Relaxed surfaces of LuY4Co4Al3 (Pm)

Miller indices refer to the conventional cell with roughly a = 7.5 Å, b = 4.6 Å, c = 6.7 Å, beta = 90.7°. A slab's termination, or an adsorbate's site, needn't be the most stable one. Unless it was free, the lattice is the bulk crystal's, which may come from another functional.

A (101) slab (9 Al, 12 Co, 3 Lu and 12 Y atoms, net moment 1.3 μB), relaxed in r2SCAN with the first 12 atoms held:
36
Lattice="4.6052 0 0 0 10.1485 0 0 0 28.5909" pbc="T T F"
Y 2.303 4.695 12.627
Al 2.303 1.43 12.74
Y 0 9.496 12.837
Co 0 6.576 13.387
Co 0 2.12 13.759
Al 2.303 7.569 13.829
Al 0 4.436 14.607
Co 2.303 9.941 14.598
Co 2.303 5.49 15.27
Y 2.303 2.699 15.559
Lu 0 0.542 15.845
Y 0 7.148 15.964
Y 2.303 0.077 7.702
Y 0 4.846 7.805
Al 2.303 7.07 7.936
Co 0 1.909 8.364
Co 0 7.809 8.647
Al 2.303 2.964 8.852
Co 2.303 5.302 9.572
Al 0 10.026 9.687
Co 2.303 0.927 10.286
Y 2.303 8.357 10.658
Lu 0 6.189 10.788
Y 0 2.611 10.977
Y 2.303 9.116 17.484
Al 2.303 5.898 17.721
Y 0 3.851 17.849
Co 0 0.937 18.338
Al 2.303 1.968 18.708
Co 0 6.478 18.888
Al 0 8.879 19.429
Co 2.303 4.344 19.591
Co 2.303 9.995 19.812
Y 2.303 7.269 20.458
Y 0 1.316 20.762
Lu 0 4.825 20.965

A (10-1) slab (9 Al, 12 Co, 3 Lu and 12 Y atoms, net moment 0.9 μB), relaxed in r2SCAN with the first 12 atoms held:
36
Lattice="4.6052 0 0 0 10.0197 0 0 0 29.0222" pbc="T T F"
Y 0 4.697 12.691
Al 0 7.95 12.907
Y 2.303 9.947 12.939
Co 2.303 2.998 13.333
Co 2.303 7.412 14.029
Lu 0 1.845 14.221
Al 2.303 5.031 14.749
Co 0 9.407 14.893
Co 0 4.098 15.55
Y 0 6.912 15.756
Al 2.303 9.081 15.931
Y 2.303 2.376 16.331
Y 0 9.397 7.784
Al 0 2.391 7.971
Y 2.303 4.4 7.957
Co 2.303 7.604 8.434
Co 2.303 1.819 8.918
Lu 0 6.398 9.032
Co 0 3.925 9.808
Al 2.303 9.541 9.816
Co 0 8.576 10.491
Y 0 1.359 10.785
Al 2.303 3.475 10.864
Y 2.303 6.797 11.241
Y 0 0.129 17.669
Y 2.303 5.607 17.804
Al 0 3.549 17.954
Co 2.303 8.599 18.551
Co 2.303 3.237 19.124
Al 2.303 0.853 19.544
Lu 0 7.286 19.612
Co 0 4.802 19.978
Co 0 9.778 20.326
Al 2.303 5.128 20.749
Y 0 2.453 20.846
Y 2.303 8.824 21.548

A (100) slab (6 Al, 8 Co, 2 Lu and 8 Y atoms, net moment 0.6 μB), relaxed in r2SCAN with the first 10 atoms held:
24
Lattice="4.6052 0 0 0 6.7111 0 0 0 29.6931" pbc="T T F"
Co 2.303 0.155 12.253
Al 0 5.668 12.59
Al 2.303 2.267 13.567
Co 0 3.485 13.739
Y 2.303 5.209 14.517
Y 0 0.942 15.176
Co 2.303 2.546 16.028
Lu 0 3.974 16.308
Al 2.303 0.385 17.271
Co 0 6.102 17.711
Y 0 1.278 7.946
Lu 0 4.396 8.573
Co 2.303 2.651 8.891
Al 2.303 0.365 9.751
Co 0 6.24 10.21
Y 2.303 4.341 11.096
Y 0 1.83 11.416
Y 2.303 4.269 18.602
Y 0 1.681 19.002
Co 2.303 0.064 19.781
Al 0 5.613 20.115
Al 2.303 2.146 21.086
Co 0 3.457 21.205
Y 2.303 5.115 21.971

A (20-1) slab (12 Al, 16 Co, 4 Lu and 16 Y atoms, net moment 0.8 μB), relaxed in r2SCAN with the first 19 atoms held:
48
Lattice="4.6052 0 0 0 15.304 0 0 0 28.4286" pbc="T T F"
Co 2.303 1.083 11.833
Co 0 12.757 12.177
Y 2.303 10.873 12.347
Co 2.303 6.605 13.022
Y 0 8.42 12.975
Y 0 0.042 13.298
Co 0 2.681 13.306
Lu 0 5.224 13.481
Al 2.303 2.032 14.178
Al 0 11.421 14.251
Y 2.303 13.296 14.938
Al 2.303 8.059 15.028
Co 2.303 10.543 15.133
Co 0 6.913 15.477
Y 2.303 5.03 15.648
Co 2.303 0.762 16.323
Y 0 2.577 16.276
Y 0 9.502 16.598
Co 0 12.142 16.606
Al 0 7.261 7.73
Y 2.303 9.512 8.327
Al 2.303 4.582 8.467
Co 2.303 6.941 8.65
Y 2.303 1.568 8.965
Co 0 3.36 8.961
Y 0 14.274 9.8
Co 0 8.484 9.875
Co 2.303 12.45 9.86
Lu 0 11.05 10.108
Y 0 5.85 10.204
Al 0 1.942 10.943
Al 2.303 7.895 10.884
Y 2.303 3.805 11.68
Al 2.303 13.913 11.791
Lu 0 14.591 16.965
Al 2.303 11.577 17.459
Al 0 5.593 17.558
Y 2.303 7.562 18.115
Al 2.303 2.392 18.242
Co 2.303 4.819 18.492
Co 0 1.199 18.602
Co 2.303 10.038 19.425
Y 0 11.778 19.448
Y 2.303 15.028 19.354
Y 0 3.589 19.922
Co 0 6.148 19.875
Lu 0 8.488 20.482
Al 2.303 6.013 20.651
